Relaxed structures from a DFT study of interstitial O in amorphous InGaZnO4 of low density (5.53 g/cm³)

They can include metastable forms and reference structures, such as a clean host or a free molecule. Learned potentials proposed many of the starting structures, and made any amorphous part.

A periodic cell (24 Ga, 24 In, 96 O and 24 Zn atoms), relaxed in r2SCAN:
168
Lattice="13.157 0 0 0 13.157 0 0 0 13.157" pbc="T T T"
O 10.534 9.772 0.196
O 7.957 12.243 0.173
In 4.893 8.424 0.286
Zn 3.588 12.903 0.298
Zn 0.424 13.062 0.346
O 8.785 4.935 0.383
O 3.375 1.632 0.637
Zn 4.973 2.845 0.598
O 2.559 4.782 0.575
O 6.467 1.692 0.696
In 2.254 10.171 0.709
Ga 9.482 0.013 0.751
In 7.927 3.122 0.809
O 10.805 6.895 0.928
Zn 9.425 8.327 1.026
In 6.252 11.384 1.027
Ga 12.101 10.161 1.114
In 6.896 6.21 1.163
O 3.168 8.425 1.404
O 4.119 11.503 1.524
O 12.481 11.923 1.491
O 0.684 6.32 1.627
O 5.941 4.326 1.652
In 10.553 4.808 1.682
Ga 0.08 2.41 1.822
O 11.549 2.924 2.063
O 5.852 7.852 2.099
O 1.019 0.854 2.266
Ga 1.973 5.233 2.339
Zn 12.298 7.189 2.392
O 9.746 0.34 2.473
Zn 2.727 1.839 2.488
O 12.005 9.101 2.636
O 1.514 10.614 2.612
O 1.461 3.437 2.679
O 8.948 3.615 2.76
O 8.076 6.424 2.784
O 9.107 8.974 2.842
O 6.673 10.664 2.871
O 3.613 5.613 3.15
Zn 10.148 2.111 3.151
O 4.434 2.52 3.213
Ga 4.96 4.323 3.235
In 3.998 7.861 3.238
In 0.393 12.262 3.31
O 11.502 5.623 3.388
Zn 3.776 11.75 3.439
In 7.359 8.291 3.749
Ga 10.595 9.364 3.84
O 2.018 7.884 4.084
Ga 1.847 9.725 4.191
In 8.158 5.033 4.264
O 3.701 9.966 4.284
Ga 6.799 11.713 4.312
Zn 9.877 12.743 4.27
O 2.247 12.596 4.405
O 5.15 12.806 4.408
Ga 4.737 1.46 4.734
O 5.978 4.727 4.738
O 10.299 10.938 4.727
O 12.245 13.002 4.743
Zn 1.636 3.301 4.787
Ga 12.38 4.859 4.803
O 1.105 5.232 4.763
O 5.464 7.936 4.768
O 7.977 12.923 4.901
O 10.358 1.533 5.005
O 12.869 3.027 5.025
O 11.187 8.322 5.242
O 0.57 10.405 5.272
O 2.951 1.993 5.36
O 8.199 6.897 5.382
O 6.909 10.118 5.446
Ga 1.847 6.765 5.525
Ga 12.185 1.472 5.742
Zn 4.975 9.656 5.68
Zn 5.372 6.361 5.765
Ga 2.22 0.382 5.946
O 5.965 1.893 5.972
O 8.373 3.909 6.016
Zn 12.695 9.053 6.214
Zn 12.904 11.889 6.241
O 11.575 5.528 6.312
O 3.465 6.365 6.294
In 10.006 7.045 6.405
Zn 7.062 0.205 6.507
Zn 10.162 10.648 6.604
In 9.442 2.328 6.657
O 0.7 7.601 6.681
O 0.536 0.534 6.778
In 6.416 3.732 6.767
Ga 7.728 9.712 7.077
O 11.346 2.037 7.433
O 9.378 8.902 7.383
O 11.938 10.681 7.415
O 8.452 11.363 7.418
O 4.583 10.356 7.482
O 5.884 5.676 7.565
O 3.025 13.131 7.567
O 6.595 8.366 7.747
O 8.379 1.013 7.801
In 12.94 6.157 7.867
O 8.928 5.974 8.114
O 5.976 13.004 8.145
Ga 4.391 12.065 8.213
In 3.599 6.04 8.317
Ga 7.251 6.69 8.367
O 11.297 7.354 8.532
O 6.683 3.048 8.698
O 1.569 5.715 8.703
Ga 5.181 9.121 8.726
O 0.747 2.685 8.762
Zn 8.937 12.435 8.849
In 1.489 0.765 8.9
Ga 12.095 2.903 8.867
O 11.754 4.702 9.025
Ga 6.903 1.234 9.078
Ga 10.378 5.889 9.239
Zn 10.371 8.946 9.173
Zn 12.219 11.402 9.212
O 3.943 7.888 9.325
O 3.824 4.306 9.383
Zn 1.85 4.047 9.627
O 0.639 12.277 9.744
O 10.56 12.31 9.866
O 3.761 11.788 9.968
O 6.076 9.898 10.073
O 7.127 6.924 10.193
O 8.161 0.443 10.358
In 5.49 3.582 10.377
O 11.791 9.834 10.444
O 11.463 2.326 10.524
O 1.448 9.323 10.462
O 9.076 9.649 10.453
O 2.579 1.399 10.643
O 5.72 1.46 10.6
Zn 4.16 0.374 10.807
Ga 2.885 8.249 10.828
Zn 1.929 11.297 10.768
O 9.99 6.137 11.005
In 10.147 0.893 11.099
In 7.412 8.788 11.269
O 1.03 4.081 11.426
Ga 13.074 8.948 11.418
Zn 4.984 10.816 11.357
In 8.049 5.679 11.638
In 10.288 10.869 11.606
O 7.067 3.915 11.68
O 2.65 6.644 11.711
O 12.726 7.15 11.674
Zn 12.426 3.208 11.925
O 3.62 9.483 12.037
O 4.214 3.706 12.103
In 7.012 0.631 12.156
In 2.265 2.636 12.308
O 5.217 12.525 12.339
Ga 11.197 6.365 12.368
Ga 3.847 5.47 12.574
O 10.714 12.669 12.597
In 0.881 5.811 12.714
O 1.946 12.014 12.713
O 5.347 6.47 12.792
O 6.276 9.821 12.788
O 9.075 1.616 12.887
O 8.03 7.521 12.897
O 11.94 4.76 12.969
O 0.312 1.933 13.127
O 0.306 9.581 13.12
